Relaxed point defects in WP8O12 (R-3m)

Each is one defect in a periodic cell, named by the atoms that it adds and removes. Nearby atoms may have rearranged, and its site needn't be the most stable one. Unless it was free, the lattice is the bulk crystal's, which may come from another functional.

P in place of one W atom (O48P33W3, charge -1), relaxed in r2SCAN+rVV10:
84
Lattice="-6.2001 -3.5796 8.4919 0 7.1593 8.4919 -6.2001 3.5796 -8.4919" pbc="T T T"
O -7.498 2.695 -5.459
O -6.554 5.008 -5.478
O -4.992 2.981 -5.447
P -6.296 3.506 -4.705
P -10.852 0.775 -1.651
P -3.244 3.58 -1.569
P -7.806 0.831 -1.492
P -1.559 1.064 -1.533
O -4.436 2.48 -1.503
P -9.426 3.407 -1.515
P -7.805 6.178 -1.516
P -6.448 8.881 -1.546
P -4.606 0.87 -1.448
O -8.152 2.415 -1.397
O -6.272 5.683 -1.439
P -4.78 6.341 -1.411
W -3.176 5.312 -0.032
P -10.496 1.408 0.936
O -7.957 8.371 1.015
O -3.091 -0.285 1.428
O -5.023 2.78 1.407
P -6.263 1.745 1.469
O -7.507 2.781 1.512
P -7.8 4.361 1.48
P -4.757 4.38 1.455
O -6.284 4.938 1.484
O -4.314 7.94 1.841
O -11.447 3.501 2.578
O -1.868 4.222 2.917
O -8.72 7.077 2.872
O -4.879 -0.779 3.035
O -4.41 4.519 3.036
O -7.412 -0.901 3.067
O -6.243 1.373 3.054
O -8.19 4.593 3.056
O -10.613 5.558 3.135
O -2.831 6.514 3.173
P -6.184 -0.105 3.781
P -3.022 5.043 3.776
P -9.105 5.769 3.767
P -3.16 1.69 4.668
P -9.452 1.915 4.686
P -6.128 7.111 4.697
O -9.576 0.422 5.345
O -3.073 0.243 5.404
O -4.432 2.401 5.428
O -1.87 2.393 5.383
O -8.108 2.512 5.421
O -6.215 5.63 5.422
O -4.83 7.766 5.443
O -7.368 7.919 5.43
O -10.653 2.726 5.477
O -4.445 -1.186 6.676
O -8.158 -0.96 6.739
O -1.438 4.188 6.914
O -9.301 7.384 6.852
O -6.281 2.068 7.014
P -4.761 2.611 7.015
P -7.792 2.66 7.016
O -4.99 4.207 7.013
O -7.485 4.255 7.036
P -6.219 5.257 7.008
O -3.059 7.559 7.144
O -11.352 4.336 7.201
W -3.184 1.716 8.495
W -6.207 7.068 8.484
O -7.091 -0.649 9.571
P -7.715 0.847 9.835
P -2.911 3.687 9.787
O -4.213 4.641 9.918
P -4.57 6.225 9.937
P -10.856 6.405 9.89
P -1.545 6.36 9.893
O -9.218 6.481 9.923
O -6.338 1.753 9.952
O -7.938 4.403 10.008
P -7.732 5.988 9.969
P -9.316 3.478 10.105
P -4.81 1.276 10.223
P -5.853 -1.353 10.347
P -6.299 3.473 13.056
O -4.939 4.125 13.661
O -6.33 2 13.83
O -7.491 4.256 13.888

P in place of one W atom (O48P33W3, charge -3), loosely relaxed in r2SCAN+rVV10:
84
Lattice="-6.2001 -3.5796 8.4919 0 7.1593 8.4919 -6.2001 3.5796 -8.4919" pbc="T T T"
O -7.429 2.793 -5.688
O -4.982 2.794 -5.659
O -6.208 4.971 -5.027
P -6.216 3.251 -4.754
P -1.646 0.74 -1.714
P -10.802 0.756 -1.706
P -7.764 0.839 -1.496
P -4.684 0.863 -1.528
O -8.092 2.44 -1.451
O -4.341 2.462 -1.484
P -9.356 3.443 -1.454
P -3.06 3.445 -1.466
O -6.202 5.654 -1.451
P -7.725 6.226 -1.478
P -4.68 6.225 -1.472
P -6.2 8.897 -1.512
W -9.324 5.303 0.017
W -3.087 5.301 0.022
P -5.083 9.639 1.146
P -7.268 9.655 1.116
O -3.258 0.235 1.411
O -6.2 4.964 1.433
O -7.61 7.825 1.406
O -4.75 7.88 1.407
P -6.21 1.766 1.486
O -7.448 2.819 1.531
O -4.964 2.811 1.503
P -7.719 4.402 1.488
P -4.687 4.391 1.484
O -9.065 0.179 1.595
O -11.162 3.026 2.022
O -1.25 3.037 2.045
O -4.854 -0.832 3.022
O -6.199 1.347 3.045
O -7.362 -0.935 3.05
O -4.375 4.624 3.074
O -8.027 4.661 3.073
O -9.164 6.975 3.061
O -3.289 6.954 3.077
O -10.56 4.961 3.185
O -1.843 4.986 3.189
P -6.129 -0.18 3.755
P -3.235 5.547 3.845
P -9.186 5.571 3.834
P -9.26 1.728 4.702
P -3.141 1.709 4.704
P -6.241 7.098 4.662
O -9.265 0.267 5.426
O -3.123 0.252 5.435
O -1.858 2.444 5.432
O -10.545 2.456 5.437
O -6.211 5.628 5.425
O -7.497 7.852 5.376
O -4.996 7.89 5.352
O -8.004 2.476 5.459
O -4.398 2.459 5.456
O -3.167 7.419 6.815
O -9.292 7.406 6.902
O -8.057 -1.213 6.953
O -4.378 -1.199 6.96
O -11.152 4.233 6.974
O -4.965 4.239 7.041
O -1.254 4.235 6.955
P -6.203 5.305 7.037
O -6.204 2.073 7.092
P -7.711 2.656 7.058
P -4.695 2.653 7.053
O -7.445 4.242 7.061
W -6.203 7.137 8.419
P -6.22 -2.66 8.934
O -8.45 4.814 9.83
O -3.883 4.864 9.773
P -9.539 3.661 9.932
P -2.838 3.67 9.914
P -4.408 6.453 9.901
O -6.203 1.555 10.028
P -7.917 6.406 9.969
P -7.725 1.006 10.134
P -4.679 1.003 10.126
P -6.209 -1.536 10.534
P -6.197 3.528 12.989
O -7.484 4.314 13.639
O -4.91 4.323 13.633
O -6.197 2.118 13.866

P in place of one W atom (O48P33W3, charge +2, atomic moments summing to 0.6 μB), loosely relaxed in r2SCAN+rVV10:
84
Lattice="-6.2001 -3.5796 8.4919 0 7.1593 8.4919 -6.2001 3.5796 -8.4919" pbc="T T T"
O -6.2 5.058 -5.251
O -7.476 2.842 -5.134
O -4.927 2.84 -5.133
P -6.2 3.657 -4.412
P -6.175 8.901 -1.831
P -10.859 0.887 -1.64
P -1.558 0.855 -1.633
P -7.835 0.9 -1.497
P -4.582 0.905 -1.503
O -8.116 2.487 -1.473
O -4.282 2.489 -1.469
P -9.359 3.519 -1.489
P -3.023 3.504 -1.473
O -6.199 5.738 -1.498
P -7.712 6.301 -1.533
P -4.679 6.279 -1.542
W -6.2 0.01 -0.018
P -6.192 10.363 0.503
P -6.202 1.856 1.444
O -7.45 2.871 1.419
O -4.949 2.868 1.419
P -7.705 4.464 1.447
O -6.198 5.034 1.407
O -9.454 -0.342 1.497
O -2.94 -0.336 1.485
O -11.137 2.847 1.534
P -4.692 4.46 1.45
O -1.292 2.872 1.568
O -7.961 8.191 1.603
O -4.44 8.192 1.584
O -7.489 -0.704 3.021
O -4.901 -0.695 3.017
O -6.202 1.494 3.037
O -8.002 4.647 3.042
O -4.394 4.642 3.045
O -10.55 4.633 3.065
O -1.844 4.673 3.081
O -9.332 6.831 3.068
O -3.093 6.842 3.07
P -6.197 0.035 3.76
P -9.267 5.35 3.802
P -3.142 5.367 3.81
P -9.216 1.749 4.684
P -3.166 1.781 4.68
P -6.21 7.132 4.693
O -9.18 0.281 5.437
O -3.172 0.308 5.424
O -10.549 2.419 5.383
O -8 2.543 5.429
O -4.398 2.547 5.429
O -1.847 2.469 5.389
O -6.199 5.677 5.429
O -7.485 7.882 5.422
O -4.944 7.901 5.418
O -11.126 4.309 6.845
O -1.241 4.331 6.884
O -4.417 -1.097 7.025
P -7.705 2.722 7.023
P -4.695 2.724 7.023
P -6.202 5.326 7.022
O -9.35 7.465 6.995
O -3.075 7.453 6.975
O -7.982 -1.13 7.065
O -6.199 2.149 7.069
O -7.452 4.312 7.055
O -4.952 4.313 7.057
W -9.298 1.802 8.484
W -3.102 1.808 8.484
O -8.132 4.692 9.92
O -4.266 4.699 9.916
P -7.803 6.265 9.94
P -4.596 6.27 9.935
P -7.733 0.928 9.993
P -4.668 0.907 9.977
O -6.198 1.428 9.963
P -9.306 3.59 9.978
P -3.102 3.587 9.979
P -6.223 -1.635 10.169
P -10.823 6.137 10.324
P -1.578 6.136 10.325
P -6.203 3.619 12.937
O -6.198 2.072 13.55
O -4.925 4.31 13.742
O -7.479 4.305 13.75

P in place of one O atom (O47P33W4, charge +1), loosely relaxed in r2SCAN+rVV10:
84
Lattice="-6.2001 -3.5796 8.4919 0 7.1593 8.4919 -6.2001 3.5796 -8.4919" pbc="T T T"
O -7.512 2.759 -5.423
O -4.962 2.847 -5.423
O -6.364 5.003 -5.419
P -6.264 3.529 -4.687
P -10.848 0.864 -1.472
P -7.818 0.947 -1.455
P -4.624 0.938 -1.457
P -1.606 0.893 -1.451
P -3.078 3.524 -1.507
P -4.755 6.225 -1.472
P -6.25 8.875 -1.469
O -8.14 2.538 -1.39
O -4.344 2.527 -1.44
P -9.42 3.511 -1.427
P -7.76 6.279 -1.44
O -6.299 5.668 -1.346
W -6.219 0.024 0.002
W -6.209 10.698 0.01
O -1.084 2.902 1.311
O -6.119 5.05 1.3
O -3.104 -0.343 1.445
O -4.955 2.85 1.441
O -7.452 2.94 1.45
P -4.616 4.427 1.41
O -9.327 -0.356 1.463
P -6.226 1.858 1.469
P -7.617 4.531 1.455
O -8.096 8.184 1.454
O -4.355 8.206 1.468
O -10.992 2.643 1.678
P -10.558 4.162 1.819
O -1.681 4.671 2.904
O -7.483 -0.753 3.05
O -4.275 4.6 2.989
O -7.75 4.861 3.028
O -3.046 6.819 3.008
O -4.933 -0.646 3.071
O -6.28 1.508 3.054
O -9.375 6.801 3.113
O -10.116 4.3 3.37
P -2.97 5.335 3.692
P -6.247 0.031 3.791
P -9.008 5.412 3.915
P -9.433 1.738 4.655
P -3.118 1.762 4.702
P -6.195 7.234 4.706
O -8.203 2.626 5.328
O -9.261 0.282 5.394
O -10.75 2.357 5.437
O -4.365 2.588 5.381
O -6.189 5.75 5.421
O -4.916 7.936 5.438
O -3.194 0.328 5.483
O -1.869 2.494 5.486
O -7.472 7.97 5.451
O -6.283 2.177 6.828
P -4.794 2.744 6.927
P -7.813 2.775 6.901
O -8.048 -1.091 7.045
O -11.235 4.234 6.998
O -5.003 4.321 7.046
O -7.499 4.355 6.957
P -6.246 5.378 7.002
O -9.319 7.507 7.028
O -4.441 -1.105 7.06
O -1.33 4.276 7.093
O -3.124 7.503 7.079
W -9.296 1.793 8.415
W -3.272 1.767 8.566
P -7.612 0.91 9.773
P -5.694 2.067 9.833
P -9.293 3.619 9.915
O -8.056 4.659 9.878
P -6.179 -1.813 9.987
P -3.171 3.64 10.024
O -4.375 4.693 10.019
P -10.831 6.215 9.974
P -1.608 6.209 9.967
P -7.809 6.252 9.952
P -4.629 6.292 9.979
P -6.254 3.551 13.197
O -6.269 2.067 13.927
O -7.511 4.289 13.942
O -4.959 4.261 13.926

P in place of one O atom (O47P33W4, charge +3), loosely relaxed in r2SCAN+rVV10:
84
Lattice="-6.2001 -3.5796 8.4919 0 7.1593 8.4919 -6.2001 3.5796 -8.4919" pbc="T T T"
O -7.483 2.689 -5.43
O -4.923 2.763 -5.421
O -6.3 4.911 -5.361
P -6.224 3.412 -4.663
P -10.818 0.87 -1.462
P -7.781 0.944 -1.465
P -4.597 0.938 -1.467
P -1.578 0.886 -1.46
P -9.369 3.481 -1.505
P -3.038 3.507 -1.501
P -4.785 6.22 -1.466
P -7.743 6.303 -1.475
P -6.215 8.89 -1.47
O -4.308 2.532 -1.445
O -8.086 2.559 -1.431
O -6.293 5.666 -1.29
W -6.199 0.046 0.006
W -6.187 10.694 0.022
O -6.233 5.083 1.257
O -7.489 2.915 1.42
P -4.726 4.508 1.419
O -8.082 8.17 1.38
O -4.306 8.182 1.419
O -9.297 -0.369 1.464
O -3.074 -0.348 1.452
P -6.221 1.873 1.473
O -1.147 2.827 1.504
O -4.985 2.927 1.45
P -1.788 4.258 1.507
P -7.701 4.485 1.461
O -11.057 2.661 1.71
P -10.637 4.171 1.805
O -7.853 4.774 3.033
O -4.482 4.771 2.999
O -3.011 6.836 3.046
O -7.458 -0.729 3.059
O -4.908 -0.628 3.071
O -6.259 1.535 3.054
O -1.95 4.501 3.077
O -9.336 6.824 3.085
O -10.283 4.417 3.349
P -6.22 0.051 3.797
P -3.193 5.407 3.797
P -9.074 5.428 3.912
P -3.052 1.753 4.644
P -9.447 1.732 4.652
P -6.186 7.241 4.696
O -4.267 2.637 5.325
O -8.263 2.692 5.327
O -9.223 0.309 5.407
O -3.177 0.322 5.428
O -6.201 5.755 5.415
O -4.902 7.935 5.434
O -7.465 7.966 5.443
O -10.759 2.336 5.472
O -1.789 2.428 5.475
O -6.247 2.216 6.662
P -7.744 2.804 6.839
P -4.755 2.795 6.843
O -11.204 4.219 7.037
O -4.974 4.348 7.009
O -7.473 4.364 6.987
P -6.223 5.416 6.996
O -9.29 7.534 7.05
O -8.004 -1.088 7.053
O -4.409 -1.077 7.075
O -1.309 4.278 7.06
O -3.095 7.508 7.063
W -9.239 1.763 8.468
W -3.343 1.761 8.572
P -5.598 2.127 9.521
O -8 4.654 9.913
P -9.233 3.631 9.952
P -3.165 3.672 10.016
O -4.372 4.702 10.007
P -10.792 6.194 9.975
P -1.586 6.197 9.963
P -7.773 6.261 9.964
P -4.608 6.317 9.983
P -6.182 -1.881 10.057
P -6.205 3.556 13.199
O -6.215 2.065 13.935
O -7.47 4.281 13.933
O -4.922 4.276 13.936

P in place of one O atom (O47P33W4, charge -1), loosely relaxed in r2SCAN+rVV10:
84
Lattice="-6.2001 -3.5796 8.4919 0 7.1593 8.4919 -6.2001 3.5796 -8.4919" pbc="T T T"
O -7.481 2.592 -5.436
O -4.918 2.595 -5.436
P -6.205 5.317 -4.866
P -6.201 3.236 -4.546
O -6.2 5.795 -1.602
P -10.82 0.943 -1.455
P -7.791 0.897 -1.458
P -4.609 0.897 -1.458
P -1.579 0.944 -1.454
O -8.024 2.496 -1.462
O -4.378 2.497 -1.463
P -9.251 3.548 -1.504
P -3.148 3.547 -1.505
P -7.723 6.357 -1.465
P -4.676 6.359 -1.467
P -6.201 8.964 -1.41
W -9.282 5.375 -0.023
W -3.123 5.365 -0.021
O -11.143 2.924 1.26
O -1.255 2.926 1.259
O -8.072 8.211 1.314
O -4.326 8.214 1.312
O -7.445 2.847 1.434
O -4.952 2.847 1.434
P -7.716 4.443 1.447
P -4.687 4.444 1.448
O -6.202 5.01 1.424
O -9.301 -0.361 1.471
O -3.098 -0.363 1.472
P -6.199 1.82 1.461
O -10.572 4.643 3.014
O -8.025 4.62 3.039
O -4.378 4.622 3.04
O -1.831 4.645 3.011
O -9.268 6.844 3.024
O -3.134 6.845 3.022
O -7.472 -0.748 3.067
O -4.928 -0.749 3.067
O -6.199 1.462 3.051
P -6.2 -0.006 3.793
P -9.307 5.37 3.754
P -3.095 5.372 3.753
P -9.3 1.85 4.686
P -3.096 1.851 4.686
P -6.199 7.131 4.713
O -9.421 0.372 5.406
O -2.972 0.373 5.408
O -7.934 2.443 5.431
O -4.465 2.44 5.431
O -6.199 5.653 5.435
O -10.406 2.759 5.483
O -1.995 2.766 5.485
O -7.49 7.825 5.452
O -4.908 7.826 5.451
O -8.09 -1.046 6.941
O -4.311 -1.045 6.938
P -7.709 2.675 7.02
P -4.693 2.673 7.019
O -7.45 4.274 7.039
O -4.952 4.272 7.038
P -6.199 5.298 7.026
O -6.202 2.114 7.133
O -11.156 4.359 7.123
O -1.244 4.358 7.132
O -9.308 7.514 7.079
O -3.092 7.515 7.079
W -6.199 -3.535 8.518
W -6.202 7.146 8.491
P -7.706 0.901 9.9
P -4.694 0.9 9.901
O -6.199 1.497 9.94
P -9.301 3.615 9.918
P -3.099 3.615 9.921
O -8.042 4.636 9.94
O -4.356 4.636 9.94
P -6.201 -1.714 10.045
P -10.823 6.219 9.979
P -7.793 6.231 9.967
P -4.606 6.231 9.966
P -1.576 6.217 9.979
P -6.201 3.551 13.217
O -7.475 4.292 13.938
O -4.924 4.288 13.938
O -6.204 2.093 13.958

P in place of one O atom (O47P33W4, charge -3), loosely relaxed in r2SCAN+rVV10:
84
Lattice="-6.2001 -3.5796 8.4919 0 7.1593 8.4919 -6.2001 3.5796 -8.4919" pbc="T T T"
O -7.461 2.8 -5.424
O -4.917 2.794 -5.409
O -6.176 4.988 -5.361
P -6.181 3.532 -4.669
P -10.82 0.916 -1.451
P -7.793 0.896 -1.457
P -4.607 0.915 -1.452
O -4.365 2.502 -1.452
P -9.294 3.561 -1.474
P -3.124 3.569 -1.469
O -6.214 5.732 -1.49
P -7.727 6.289 -1.502
P -4.68 6.261 -1.503
P -6.206 8.929 -1.518
P -1.579 0.902 -1.441
O -8.055 2.493 -1.45
W -3.146 5.377 -0.051
W -9.263 5.372 -0.044
W -6.199 10.712 0.004
O -6.204 5.03 1.21
P -6.192 1.844 1.447
O -7.444 2.872 1.43
O -4.954 2.876 1.408
P -7.695 4.487 1.407
P -4.715 4.486 1.403
O -4.307 8.223 1.433
O -9.304 -0.323 1.465
O -3.083 -0.34 1.466
O -11.111 2.78 1.505
O -1.226 2.807 1.526
O -8.066 8.208 1.453
O -6.182 1.507 3.05
O -7.803 4.738 3.012
O -4.6 4.719 3.007
O -7.47 -0.68 3.08
O -4.922 -0.7 3.071
O -9.292 6.794 3.075
O -3.141 6.802 3.096
O -10.26 4.412 3.186
O -2.137 4.446 3.193
P -6.187 0.049 3.799
P -9.106 5.325 3.828
P -3.306 5.337 3.834
P -9.349 1.75 4.656
P -3.074 1.759 4.664
P -6.197 7.147 4.714
O -9.286 0.289 5.411
O -3.115 0.289 5.406
O -10.621 2.471 5.376
O -8.087 2.536 5.374
O -4.333 2.528 5.381
O -1.797 2.476 5.382
O -6.199 5.683 5.443
O -7.47 7.883 5.438
O -4.929 7.885 5.446
O -6.212 2.127 6.844
P -7.732 2.675 6.973
P -4.684 2.662 6.985
O -11.166 4.304 6.956
O -7.467 4.29 7.033
O -4.968 4.274 7.049
O -1.256 4.311 6.955
P -6.213 5.304 7.039
O -9.301 7.481 7.047
O -8.078 -1.084 7.094
O -4.335 -1.07 7.079
O -3.108 7.487 7.063
W -6.201 7.145 8.496
P -6.191 -1.77 10.01
P -6.196 2.219 10.031
P -9.24 3.56 9.985
P -3.122 3.579 9.975
O -8.041 4.666 10.02
O -4.33 4.674 9.98
P -10.815 6.224 9.969
P -1.577 6.212 9.966
P -7.797 6.252 9.982
P -4.601 6.262 9.97
P -7.786 0.926 10.064
P -4.616 0.853 10.058
P -6.22 3.643 13.172
O -6.21 2.161 13.863
O -7.491 4.346 13.938
O -4.93 4.349 13.94

P in place of one O atom (O47P33W4, charge +2, atomic moments summing to 0.7 μB), loosely relaxed in r2SCAN+rVV10:
84
Lattice="-6.2001 -3.5796 8.4919 0 7.1593 8.4919 -6.2001 3.5796 -8.4919" pbc="T T T"
O -7.507 2.73 -5.423
O -4.951 2.802 -5.425
O -6.334 4.96 -5.392
P -6.25 3.474 -4.678
P -10.842 0.858 -1.466
P -7.808 0.948 -1.459
P -4.616 0.942 -1.458
P -1.596 0.888 -1.457
P -9.417 3.496 -1.453
P -3.058 3.514 -1.502
P -4.774 6.229 -1.471
P -7.752 6.278 -1.452
P -6.247 8.882 -1.466
O -8.132 2.546 -1.402
O -4.327 2.534 -1.429
O -6.292 5.663 -1.312
W -6.214 0.032 0.001
W -6.217 10.693 0.015
O -6.149 5.065 1.286
O -7.462 2.938 1.434
O -4.961 2.874 1.444
O -1.102 2.87 1.397
P -4.65 4.447 1.417
O -8.101 8.179 1.425
O -4.338 8.195 1.436
O -9.322 -0.362 1.461
O -3.1 -0.346 1.451
P -6.226 1.863 1.469
P -7.643 4.52 1.456
O -11.009 2.631 1.691
P -10.582 4.145 1.806
O -1.742 4.636 2.975
O -4.322 4.653 2.989
O -7.788 4.83 3.028
O -3.035 6.832 3.017
O -7.483 -0.738 3.053
O -4.932 -0.638 3.074
O -6.275 1.523 3.053
O -9.365 6.808 3.108
O -10.181 4.336 3.354
P -3.035 5.372 3.735
P -6.244 0.041 3.793
P -9.039 5.414 3.914
P -9.445 1.728 4.648
P -3.091 1.751 4.681
P -6.19 7.25 4.702
O -8.23 2.651 5.313
O -9.255 0.292 5.4
O -4.314 2.617 5.362
O -6.181 5.761 5.412
O -7.474 7.971 5.448
O -4.912 7.953 5.438
O -3.2 0.324 5.466
O -10.749 2.357 5.455
O -1.827 2.45 5.486
O -6.265 2.196 6.752
P -7.773 2.796 6.853
P -4.775 2.77 6.893
O -7.485 4.365 6.948
O -8.028 -1.09 7.046
O -11.229 4.229 7.018
O -4.99 4.335 7.03
P -6.231 5.402 6.992
O -9.311 7.515 7.037
O -4.439 -1.102 7.068
O -1.327 4.265 7.081
O -3.115 7.509 7.07
W -9.252 1.792 8.434
W -3.311 1.771 8.576
P -5.692 2.07 9.722
P -7.705 0.838 9.873
P -9.268 3.632 9.922
O -8.034 4.663 9.886
P -6.179 -1.851 10.019
P -3.181 3.656 10.028
O -4.385 4.699 10.025
P -10.822 6.205 9.97
P -1.608 6.204 9.968
P -7.799 6.263 9.954
P -4.63 6.303 9.984
P -6.236 3.549 13.201
O -6.256 2.061 13.934
O -7.497 4.286 13.936
O -4.946 4.259 13.93

P in place of one O atom (O47P33W4, charge -2, atomic moments summing to 0.4 μB), loosely relaxed in r2SCAN+rVV10:
84
Lattice="-6.2001 -3.5796 8.4919 0 7.1593 8.4919 -6.2001 3.5796 -8.4919" pbc="T T T"
O -7.465 2.823 -5.427
O -4.924 2.823 -5.418
O -6.193 5.022 -5.39
P -6.191 3.563 -4.681
P -10.817 0.921 -1.452
P -7.79 0.898 -1.457
P -4.61 0.909 -1.456
O -8.04 2.493 -1.45
O -4.37 2.5 -1.453
P -9.28 3.546 -1.473
P -3.128 3.557 -1.473
O -6.207 5.739 -1.456
P -7.72 6.293 -1.488
P -4.681 6.275 -1.49
P -6.204 8.926 -1.503
P -1.585 0.912 -1.448
W -9.271 5.364 -0.034
W -3.138 5.368 -0.032
W -6.203 10.734 0.005
O -6.201 5.021 1.224
O -7.447 2.865 1.433
O -4.954 2.865 1.42
P -7.689 4.475 1.409
P -4.712 4.476 1.408
O -9.307 -0.333 1.456
O -3.087 -0.343 1.457
P -6.198 1.839 1.454
O -11.128 2.818 1.485
O -1.237 2.838 1.498
O -8.044 8.218 1.458
O -4.338 8.226 1.45
O -7.815 4.726 3.012
O -4.587 4.714 3.012
O -7.475 -0.705 3.071
O -4.922 -0.715 3.066
O -6.19 1.491 3.051
O -9.292 6.793 3.063
O -3.128 6.798 3.08
O -10.275 4.411 3.175
O -2.125 4.43 3.181
P -6.195 0.027 3.792
P -9.118 5.322 3.819
P -3.291 5.33 3.827
P -9.357 1.764 4.666
P -3.053 1.771 4.674
P -6.198 7.136 4.716
O -9.302 0.296 5.416
O -3.096 0.297 5.418
O -10.632 2.477 5.392
O -8.099 2.545 5.383
O -4.311 2.541 5.39
O -1.775 2.482 5.398
O -7.472 7.875 5.442
O -4.929 7.878 5.443
O -6.2 5.673 5.451
O -6.207 2.125 6.824
P -7.727 2.673 6.979
P -4.686 2.669 6.986
O -11.159 4.31 6.985
O -7.458 4.28 7.047
O -1.255 4.317 6.985
P -6.206 5.294 7.043
O -8.082 -1.076 7.074
O -4.329 -1.068 7.065
O -4.958 4.274 7.055
O -9.301 7.492 7.054
O -3.105 7.492 7.062
W -6.197 7.147 8.501
P -6.194 -1.748 9.991
P -4.603 0.86 10.049
P -6.202 2.174 10
P -9.289 3.582 9.977
P -3.094 3.595 9.969
O -8.066 4.656 9.996
O -4.319 4.66 9.974
P -10.821 6.238 9.966
P -7.801 6.24 9.974
P -4.598 6.244 9.968
P -1.575 6.229 9.963
P -7.802 0.89 10.054
P -6.212 3.631 13.182
O -6.204 2.15 13.882
O -7.487 4.34 13.938
O -4.925 4.342 13.941

O in place of one W atom (O49P32W3, charge -2), loosely relaxed in r2SCAN+rVV10:
84
Lattice="-6.2001 -3.5796 8.4919 0 7.1593 8.4919 -6.2001 3.5796 -8.4919" pbc="T T T"
O -4.978 2.869 -5.434
O -6.216 4.987 -5.303
O -7.524 2.792 -5.158
P -6.152 3.573 -4.537
P -4.812 0.978 -1.572
P -4.565 6.023 -1.61
O -8.011 2.517 -1.472
O -4.354 2.511 -1.484
P -9.176 3.645 -1.517
O -6.133 5.578 -1.529
P -7.888 0.902 -1.387
P -10.9 1.159 -1.408
P -2.981 3.424 -1.378
P -7.553 6.351 -1.396
O -1.9 2.147 -1.245
O -7.077 7.87 -1.209
W -6.228 0.01 -0.01
W -9.199 5.408 0.014
O -4.917 7.814 0.984
P -10.812 -0.266 1.476
O -3.026 -0.332 1.464
P -12.185 1.605 1.533
P -6.197 1.809 1.491
O -11.038 2.833 1.451
O -4.915 2.786 1.529
O -7.416 2.864 1.476
P -4.589 4.376 1.481
P -7.629 4.471 1.481
O -6.105 4.97 1.466
O -8.007 8.225 1.586
O -9.19 0.165 1.704
O -1.407 3.111 1.979
O -3.527 7.047 2.917
O -7.417 -0.909 3.03
O -4.877 -0.74 3.042
O -4.234 4.598 3.043
O -6.247 1.387 3.069
O -10.491 4.562 3.078
O -7.954 4.668 3.071
O -1.751 5.297 3.109
O -9.349 6.82 3.09
P -3.182 5.704 3.743
P -6.203 -0.103 3.771
P -9.269 5.335 3.806
P -9.068 1.486 4.696
P -2.946 1.993 4.714
P -6.472 7.152 4.7
O -10.469 2.03 5.316
O -2.845 0.499 5.418
O -7.937 2.433 5.44
O -6.205 5.705 5.444
O -5.331 8.112 5.37
O -8.927 0.058 5.505
O -4.296 2.581 5.46
O -1.76 2.805 5.501
O -7.786 7.712 5.518
O -10.933 4.009 6.52
O -3.379 7.437 6.54
P -1.89 7.827 6.744
O -4.289 -0.872 6.828
P -7.659 2.638 7.042
O -7.415 4.251 7.027
P -11.928 5.194 7.005
P -6.203 5.314 7.034
O -6.108 2.132 7.069
P -4.615 2.737 7.05
O -4.921 4.332 7.064
O -9.434 7.647 7.311
O -1.209 6.901 7.634
W -9.242 1.687 8.443
P -9.766 3.677 9.747
O -8.587 4.911 9.751
O -4.297 4.668 9.914
P -4.546 6.265 9.941
P -4.644 0.839 9.96
O -6.098 1.496 9.964
P -3.053 3.635 10.002
P -7.942 6.333 9.961
P -7.675 0.98 10.123
P -1.498 6.237 10.211
P -6.095 3.503 13.172
O -7.474 4.266 13.788
O -6.133 2.094 13.917
O -4.947 4.33 14.005

O in place of one P atom (O49P31W4, charge +1), loosely relaxed in r2SCAN+rVV10:
84
Lattice="-6.2001 -3.5796 8.4919 0 7.1593 8.4919 -6.2001 3.5796 -8.4919" pbc="T T T"
O -4.883 2.709 -5.435
O -7.544 2.876 -5.443
P -6.151 3.226 -4.297
O -6.1 4.697 -4.277
P -10.739 0.98 -1.559
P -9.168 3.515 -1.643
P -7.728 0.854 -1.491
P -1.643 1.065 -1.483
O -7.981 2.469 -1.522
O -4.396 2.464 -1.461
P -3.24 3.597 -1.505
O -6.278 5.842 -1.457
P -7.762 6.403 -1.49
P -6.242 8.921 -1.485
P -4.622 0.872 -1.447
P -4.704 6.325 -1.446
W -3.19 5.37 -0.031
W -12.305 0.326 0.202
O -10.522 3.641 0.911
O -11.671 1.408 1.35
O -4.363 8.22 1.298
O -7.992 8.325 1.252
O -9.281 -0.37 1.416
O -3.138 -0.316 1.392
P -6.216 1.796 1.449
O -7.487 2.806 1.415
O -4.999 2.845 1.418
O -1.368 2.841 1.412
P -7.741 4.388 1.478
P -4.737 4.443 1.466
O -6.272 4.997 1.462
O -6.214 1.441 3.04
O -4.452 4.62 3.05
O -9.022 6.903 2.98
O -3.207 6.859 3.033
O -7.474 -0.777 3.057
O -4.925 -0.769 3.053
O -8.135 4.522 3.053
O -1.921 4.661 3.086
O -10.658 4.977 3.133
P -6.212 -0.017 3.783
P -3.172 5.372 3.783
P -9.228 5.479 3.796
P -3.069 1.891 4.63
P -9.437 1.86 4.677
P -6.145 7.081 4.701
O -2.888 0.371 5.328
O -9.502 0.374 5.41
O -4.42 2.414 5.406
O -8.069 2.465 5.407
O -1.911 2.717 5.447
O -6.179 5.604 5.42
O -7.464 7.764 5.434
O -10.573 2.749 5.47
O -4.861 7.762 5.469
O -8.102 -0.98 6.926
O -4.274 -1.025 6.864
O -6.253 2.063 7.021
P -4.743 2.609 6.995
P -7.771 2.65 6.991
O -7.472 4.248 7.027
P -6.21 5.246 7.008
O -9.294 7.517 7.044
O -4.973 4.206 7.051
O -11.215 4.393 7.143
O -1.345 4.421 7.114
O -3.058 7.527 7.123
W -3.133 1.752 8.474
W -6.209 7.102 8.487
P -9.33 3.592 9.943
P -2.983 3.665 9.899
P -7.831 0.71 9.961
O -6.337 1.598 10.012
O -8.07 4.608 9.952
O -4.275 4.624 9.957
P -10.759 6.194 10.05
P -7.783 6.19 9.959
P -4.62 6.211 9.96
P -4.829 1.333 10.061
P -1.635 6.335 10.05
P -6.26 3.566 13.172
O -6.267 2.115 13.933
O -4.93 4.23 13.913
O -7.473 4.31 13.963
